Relaxed crystal structures

KLuS2 (P63/mmc), relaxed in r2SCAN:
{"group": "P6_3/mmc", "cell": {"a": 3.919, "c": 15.054}, "sites": [["Lu", "2a", 0, 0, 0], ["K", "2b", 0, 0, 0.25], ["S", "4f", "1/3", "2/3", 0.0985]]}

CsLuTe2 (P63/mmc), relaxed in r2SCAN:
{"group": "P6_3/mmc", "cell": {"a": 4.442, "c": 18.063}, "sites": [["Lu", "2a", 0, 0, 0], ["Cs", "2b", 0, 0, 0.25], ["Te", "4f", "1/3", "2/3", 0.0928]]}

CuTaS2 (P63/mmc), relaxed in r2SCAN:
{"group": "P6_3/mmc", "cell": {"a": 3.395, "c": 12.305}, "sites": [["Cu", "2a", 0, 0, 0], ["Ta", "2b", 0, 0, 0.25], ["S", "4f", "1/3", "2/3", 0.1234]]}

KTaS2 (P63/mmc), relaxed in r2SCAN:
{"group": "P6_3/mmc", "cell": {"a": 3.435, "c": 15.575}, "sites": [["K", "2a", 0, 0, 0], ["Ta", "2b", 0, 0, 0.25], ["S", "4f", "1/3", "2/3", 0.1514]]}

RbBiS2 (P63/mmc), relaxed in r2SCAN:
{"group": "P6_3/mmc", "cell": {"a": 4.127, "c": 15.769}, "sites": [["Bi", "2a", 0, 0, 0], ["Rb", "2b", 0, 0, 0.25], ["S", "4f", "1/3", "2/3", 0.1002]]}

TlScS2 (P63/mmc), relaxed in r2SCAN:
{"group": "P6_3/mmc", "cell": {"a": 3.77, "c": 15.251}, "sites": [["Sc", "2a", 0, 0, 0], ["Tl", "2b", 0, 0, 0.25], ["S", "4f", "1/3", "2/3", 0.0934]]}
